Relaxed structures from a DFT study of gaseous SnOCl2; name: dichlorooxotin

They can include metastable forms and fragments. An ion may have rearranged or come apart. Learned potentials proposed many of the starting structures.

The neutral form of SnOCl2 (2 Cl, 1 O and 1 Sn atoms, singlet), relaxed in ωB97X-D3(BJ):
4
pbc="F F F"
Sn 0.072 -0.156 -0.189
O 0.591 -1.258 -1.525
Cl -0.048 2.121 -0.201
Cl -0.616 -0.707 1.915

The cation of SnOCl2 (2 Cl, 1 O and 1 Sn atoms, charge +1, doublet), relaxed in ωB97X-D3(BJ):
4
pbc="F F F"
Sn 0.014 -0.019 -0.021
O 0.944 -1.134 -1.294
Cl -0.172 2.135 -0.486
Cl -0.785 -0.983 1.801

The anion of SnOCl2 (2 Cl, 1 O and 1 Sn atoms, charge -1, doublet), relaxed in ωB97X-D3(BJ):
4
pbc="F F F"
Sn 0.683 -0.102 0.004
O 0.401 -1.207 -1.509
Cl -0.322 2.097 -0.346
Cl -0.761 -0.788 1.85
